Relaxed structures: Fm-3m LaSe(100) on Pbca PdS2(001)

8 cells of LaSe(100) on 5 of PdS2(001), with [010] along [2-10]; the film is strained by +2.2% and +0.7% in the plane and −0.3% along its normal. The learned potential PET-MAD placed the film on the substrate, for up to three pairs of terminations. DFT then relaxed up to 6 Å on each side of the interface, with the rest of the substrate held and the rest of the film rigid, and the same atoms of each slab alone.

The interface (32 La, 60 Pd, 120 S and 32 Se atoms), relaxed in r2SCAN+rVV10:
244
Lattice="-10.9599 5.5589 0 -5.4799 -11.1177 0 0 0 46.08" pbc="T T F"
S -7.647 -8.969 6.968
S -11.53 -6.192 6.968
S -6.05 -6.192 6.968
S -13.127 -3.41 6.968
S -7.647 -3.41 6.968
S -2.167 -3.41 6.968
S -11.53 -0.633 6.968
S -6.05 -0.633 6.968
S -0.57 -0.633 6.968
S -7.647 2.149 6.968
Pd -5.487 -8.354 7.617
Pd -13.691 -5.574 7.614
Pd -8.211 -5.574 7.614
Pd -10.967 -2.795 7.617
Pd -5.487 -2.795 7.617
Pd -13.69 -0.015 7.614
Pd -8.211 -0.015 7.614
Pd -2.731 -0.015 7.614
Pd -10.967 2.764 7.617
Pd -5.487 2.764 7.617
S -8.796 -7.739 8.2
S -15.861 -4.963 8.201
S -10.381 -4.963 8.201
S -4.901 -4.963 8.201
S -14.276 -2.18 8.2
S -8.796 -2.18 8.2
S -3.316 -2.18 8.2
S -10.381 0.596 8.201
S -4.901 0.596 8.201
S -8.796 3.379 8.2
S -11.536 -7.726 10.711
S -6.056 -7.726 10.711
S -13.122 -4.945 10.71
S -7.643 -4.945 10.71
S -11.536 -2.167 10.711
S -6.056 -2.167 10.711
S -13.122 0.614 10.71
S -7.643 0.614 10.71
S -2.163 0.614 10.71
S -11.536 3.392 10.711
Pd -8.22 -8.338 11.317
Pd -10.96 -5.559 11.317
Pd -5.48 -5.559 11.317
Pd -13.7 -2.779 11.317
Pd -8.22 -2.779 11.317
Pd -2.74 -2.779 11.317
Pd -10.96 0 11.317
Pd -5.48 0 11.317
Pd 0 0 11.317
Pd -8.22 2.779 11.317
S -4.906 -8.95 11.934
S -14.274 -6.171 11.934
S -8.794 -6.171 11.934
S -3.314 -6.171 11.934
S -10.386 -3.391 11.934
S -4.906 -3.391 11.934
S -8.794 -0.612 11.934
S -3.314 -0.612 11.934
S -10.386 2.168 11.934
S -4.906 2.168 11.934
S -7.646 -8.95 14.472
S -11.534 -6.171 14.472
S -6.054 -6.171 14.472
S -13.126 -3.391 14.472
S -7.646 -3.391 14.472
S -2.166 -3.391 14.472
S -11.534 -0.612 14.472
S -6.054 -0.612 14.472
S -0.574 -0.612 14.472
S -7.646 2.168 14.472
Pd -5.48 -8.338 15.089
Pd -13.7 -5.559 15.089
Pd -8.22 -5.559 15.089
Pd -2.74 -5.559 15.089
Pd -10.96 -2.779 15.089
Pd -5.48 -2.779 15.089
Pd -8.22 0 15.089
Pd -2.74 0 15.089
Pd -10.96 2.779 15.089
Pd -5.48 2.779 15.089
S -8.794 -7.727 15.706
S -15.866 -4.947 15.706
S -10.386 -4.947 15.706
S -4.906 -4.947 15.706
S -14.274 -2.168 15.706
S -8.794 -2.168 15.706
S -3.314 -2.168 15.706
S -10.386 0.612 15.706
S -4.906 0.612 15.706
S -8.794 3.391 15.706
S -11.534 -7.726 18.243
S -6.054 -7.726 18.243
S -13.126 -4.947 18.243
S -7.646 -4.947 18.243
S -11.534 -2.168 18.243
S -6.054 -2.168 18.243
S -13.126 0.612 18.243
S -7.646 0.612 18.243
S -2.166 0.612 18.243
S -11.534 3.391 18.243
Pd -8.22 -8.338 18.86
Pd -10.96 -5.559 18.86
Pd -5.48 -5.559 18.86
Pd -13.7 -2.779 18.86
Pd -8.22 -2.779 18.86
Pd -2.74 -2.779 18.86
Pd -10.96 0 18.86
Pd -5.48 0 18.86
Pd 0 0 18.86
Pd -8.22 2.779 18.86
S -4.906 -8.95 19.477
S -14.274 -6.171 19.477
S -8.794 -6.171 19.477
S -3.314 -6.171 19.477
S -10.386 -3.391 19.477
S -4.906 -3.391 19.477
S -8.794 -0.612 19.477
S -3.314 -0.612 19.477
S -10.386 2.168 19.477
S -4.906 2.168 19.477
S -7.646 -8.95 22.014
S -11.534 -6.171 22.014
S -6.054 -6.171 22.014
S -13.126 -3.391 22.014
S -7.646 -3.391 22.014
S -2.166 -3.391 22.014
S -11.534 -0.612 22.014
S -6.054 -0.612 22.014
S -0.574 -0.612 22.014
S -7.646 2.168 22.014
Pd -5.488 -8.339 22.602
Pd -13.694 -5.559 22.643
Pd -8.221 -5.559 22.634
Pd -2.742 -5.558 22.646
Pd -5.476 -2.785 22.604
Pd -8.218 -0.009 22.603
Pd -2.741 0.002 22.648
Pd -10.959 2.78 22.621
Pd -10.964 -2.777 22.685
Pd -5.48 2.776 22.658
S -15.866 -4.936 23.232
S -14.304 -2.175 23.218
S -10.359 0.612 23.219
S -8.785 -7.721 23.265
S -10.384 -4.954 23.281
S -4.927 -4.941 23.267
S -8.77 -2.169 23.283
S -3.326 -2.167 23.259
S -4.918 0.597 23.288
S -8.79 3.382 23.251
S -12.997 0.82 25.257
S -11.523 -1.923 25.417
S -13.078 -5.006 25.518
S -11.38 3.49 25.518
S -11.655 -7.874 25.631
S -2.162 0.662 25.681
Pd -13.71 -2.762 25.829
S -6.063 -7.545 25.923
Pd -2.605 -2.652 26.139
Pd -11.011 -5.729 26.231
Pd -16.371 -5.464 26.164
S -7.683 -4.681 26.248
Pd -8.198 -8.317 26.269
S -3.227 -6.129 26.324
Pd -11.076 0.185 26.35
Pd -5.432 -5.366 26.531
S -7.704 0.6 26.54
Pd -8.247 2.815 26.594
S -14.267 -6.067 26.837
Pd -5.484 0.007 26.755
S -4.856 2.163 26.82
S -4.822 -8.901 26.912
S -8.889 -6.242 26.979
S -3.216 -0.572 27.015
Pd -8.713 -2.807 27.128
S -10.552 2.371 27.105
S -6.544 -2.006 27.371
S -10.67 -3.942 27.618
S -4.011 -3.729 27.632
S -9.837 -0.93 27.964
La -12.381 -1.849 28.316
La -6.126 -4.13 29.309
La -7.575 -0.214 29.343
La -2.055 -2.996 29.416
La -3.494 1.248 29.432
La -8.939 4.005 29.601
La -10.221 -5.656 29.701
La -4.941 -8.527 29.879
Se -0.75 -0.182 29.944
Se -7.54 -7.104 30.031
Se -13.171 -4.367 30.046
Se -6.209 2.662 30.014
Se -3.485 -5.853 30.093
Se -4.679 -1.423 30.17
Se -10.276 1.416 30.169
Se -8.714 -3.037 30.274
Se -2.068 -2.948 32.845
Se -3.44 1.268 32.81
Se -4.825 -8.51 32.926
Se -10.289 -5.702 32.884
Se -6.13 -4.325 32.894
Se -7.531 -0.132 32.886
Se -8.923 4.04 32.854
La -7.542 -7.086 33.044
La -3.414 -5.736 33.034
La -13.024 -4.296 33.035
Se -11.639 -1.548 32.964
La -0.725 -0.164 33.021
La -10.286 1.227 33.043
La -6.182 2.637 33.025
La -8.893 -2.916 33.083
La -4.793 -1.527 33.061
La -4.796 -8.486 36.044
Se -7.538 -7.095 36.005
La -10.276 -5.706 36.044
Se -3.428 -5.705 36.005
Se -13.018 -4.315 36.005
La -6.166 -4.317 36.044
Se -8.908 -2.926 36.005
La -2.056 -2.927 36.044
La -11.646 -1.537 36.044
Se -4.798 -1.536 36.005
La -7.536 -0.148 36.044
Se -0.688 -0.146 36.005
Se -10.278 1.244 36.005
La -3.426 1.242 36.044
Se -6.168 2.633 36.005
La -8.906 4.022 36.044
La -7.537 -7.097 38.892
La -3.427 -5.707 38.892
La -13.017 -4.317 38.892
La -8.907 -2.928 38.892
La -4.797 -1.538 38.892
La -0.687 -0.148 38.892
La -10.277 1.242 38.892
La -6.167 2.631 38.892
Se -4.794 -8.485 39.174
Se -10.274 -5.706 39.174
Se -6.164 -4.316 39.174
Se -2.054 -2.926 39.174
Se -11.644 -1.537 39.174
Se -7.534 -0.147 39.174
Se -3.424 1.243 39.174
Se -8.904 4.022 39.174

The strained slab of Fm-3m LaSe(100) alone (32 La and 32 Se atoms), relaxed in r2SCAN+rVV10:
64
Lattice="-10.9599 5.5589 0 -5.4799 -11.1177 0 0 0 22.4" pbc="T T F"
Se -12.941 -4.405 6.549
Se -8.829 -3.017 6.546
Se -4.721 -1.625 6.548
Se -0.611 -0.234 6.549
Se -7.46 -7.184 6.55
Se -3.35 -5.795 6.551
Se -10.2 1.151 6.551
Se -6.092 2.542 6.55
La -4.722 -8.575 6.832
La -10.203 -5.797 6.832
La -6.092 -4.405 6.833
La -1.982 -3.015 6.833
La -11.572 -1.628 6.833
La -7.462 -0.24 6.831
La -3.353 1.153 6.832
La -8.835 3.932 6.832
Se -4.725 -8.576 9.721
La -7.465 -7.183 9.677
Se -10.206 -5.797 9.721
La -3.353 -5.796 9.678
La -12.941 -4.408 9.677
Se -6.094 -4.405 9.722
La -8.833 -3.022 9.677
Se -1.985 -3.017 9.723
Se -11.573 -1.626 9.722
La -4.722 -1.629 9.677
Se -7.465 -0.238 9.721
La -0.611 -0.245 9.676
La -10.203 1.154 9.677
Se -3.352 1.153 9.723
La -6.093 2.541 9.677
Se -8.834 3.933 9.722
La -4.723 -8.578 12.725
Se -7.465 -7.187 12.685
La -10.203 -5.799 12.725
Se -3.355 -5.798 12.685
Se -12.945 -4.408 12.685
La -6.093 -4.409 12.725
Se -8.835 -3.018 12.685
La -1.983 -3.019 12.725
La -11.573 -1.63 12.725
Se -4.725 -1.628 12.685
La -7.463 -0.24 12.725
Se -0.615 -0.239 12.685
La -3.353 1.15 12.725
Se -10.205 1.151 12.685
Se -6.095 2.541 12.685
La -8.833 3.929 12.725
La -7.464 -7.189 15.573
La -3.354 -5.8 15.573
La -12.944 -4.41 15.573
La -8.834 -3.02 15.573
La -4.724 -1.631 15.573
La -0.614 -0.241 15.573
La -10.204 1.149 15.573
La -6.094 2.539 15.573
Se -4.721 -8.578 15.854
Se -10.201 -5.798 15.854
Se -6.091 -4.409 15.854
Se -1.981 -3.019 15.854
Se -11.571 -1.629 15.854
Se -7.461 -0.24 15.854
Se -3.351 1.15 15.854
Se -8.831 3.93 15.854
